Relaxed structures from a DFT study of gaseous MeCH=NH; name: ethanimine

They can include metastable forms and fragments. An ion may have rearranged or come apart. Learned potentials proposed many of the starting structures.

The neutral form of the molecule with SMILES CC=N (2 C, 5 H and 1 N atoms, singlet), relaxed in ωB97X-D3(BJ):
8
pbc="F F F"
C -0.943 0.18 0.108
C 0.539 -0.035 0.109
N 1.142 -0.522 -0.892
H -1.366 -0.137 -0.845
H -1.407 -0.384 0.922
H -1.172 1.237 0.278
H 1.064 0.256 1.03
H 2.143 -0.596 -0.709

The cation of the molecule with SMILES CC=N (2 C, 5 H and 1 N atoms, charge +1, doublet), relaxed in ωB97X-D3(BJ):
8
pbc="F F F"
C -0.975 -0.045 0.184
C 0.512 0.115 0.144
N 1.242 -0.161 -0.813
H -1.362 -0.443 -0.751
H -1.211 -0.707 1.023
H -1.404 0.937 0.403
H 1.027 0.513 1.039
H 2.17 -0.209 -1.228

The neutral form of the molecule with SMILES CC=[N] (2 C, 4 H and 1 N atoms, doublet), relaxed in ωB97X-D3(BJ):
7
pbc="F F F"
C -0.657 -0.062 0.038
C 0.846 0.077 -0.051
N 1.514 0.906 0.589
H -1.067 0.666 0.737
H -1.099 0.091 -0.95
H -0.913 -1.071 0.369
H 1.376 -0.607 -0.732

The cation of the molecule with SMILES CC=[N] (2 C, 4 H and 1 N atoms, charge +1, singlet), relaxed in ωB97X-D3(BJ):
7
pbc="F F F"
C -0.83 0.335 -0.281
C 0.447 -0.18 0.152
N 1.453 -0.587 0.493
H -0.697 1.373 -0.599
H -1.188 -0.274 -1.116
H -1.531 0.281 0.556
H 2.346 -0.949 0.795

The anion of the molecule with SMILES CC=[N] (2 C, 4 H and 1 N atoms, charge -1, singlet), relaxed in ωB97X-D3(BJ):
7
pbc="F F F"
C -0.652 -0.091 0.012
C 0.878 0.153 0.019
N 1.519 0.888 0.779
H -1.123 0.501 0.804
H -1.085 0.189 -0.961
H -0.876 -1.158 0.17
H 1.339 -0.481 -0.823

The neutral form of the molecule with SMILES [CH2]C=N (2 C, 4 H and 1 N atoms, doublet), relaxed in ωB97X-D3(BJ):
7
pbc="F F F"
C -1.056 -0.076 -0.049
C 0.324 0.1 -0.182
N 1.13 -0.208 0.803
H -1.736 0.173 -0.855
H -1.454 -0.468 0.879
H 0.697 0.497 -1.131
H 2.096 -0.018 0.536

The cation of the molecule with SMILES [CH2]C=N (2 C, 4 H and 1 N atoms, charge +1, singlet), relaxed in ωB97X-D3(BJ):
7
pbc="F F F"
C -0.755 -0.184 -0.155
C 0.571 0.38 -0.487
N 0.489 -0.102 0.658
H -1.015 -1.168 -0.532
H -1.555 0.491 0.126
H 1.284 0.872 -1.14
H 0.98 -0.288 1.53

The anion of the molecule with SMILES [CH2]C=N (2 C, 4 H and 1 N atoms, charge -1, singlet), relaxed in ωB97X-D3(BJ):
7
pbc="F F F"
C -0.865 -0.183 0.256
C 0.52 -0.149 0.177
N 1.361 0.473 -0.643
H -1.361 -0.769 1.024
H -1.488 0.373 -0.444
H 1.03 -0.755 0.944
H 0.803 1.01 -1.313

The neutral form of the molecule with SMILES C[C]=N (2 C, 4 H and 1 N atoms, doublet), relaxed in ωB97X-D3(BJ):
7
pbc="F F F"
C -0.855 0.199 -0.014
C 0.492 -0.372 -0.3
N 1.569 -0.166 0.263
H -1.227 0.719 -0.899
H -1.554 -0.609 0.211
H -0.81 0.894 0.831
H 2.384 -0.664 -0.091

The anion of the molecule with SMILES C[C]=N (2 C, 4 H and 1 N atoms, charge -1, singlet), relaxed in ωB97X-D3(BJ):
7
pbc="F F F"
C -0.836 0.011 0.08
C 0.521 -0.373 -0.528
N 1.5 0.179 0.117
H -1.455 0.501 -0.682
H -1.376 -0.897 0.38
H -0.732 0.681 0.955
H 2.378 -0.103 -0.322
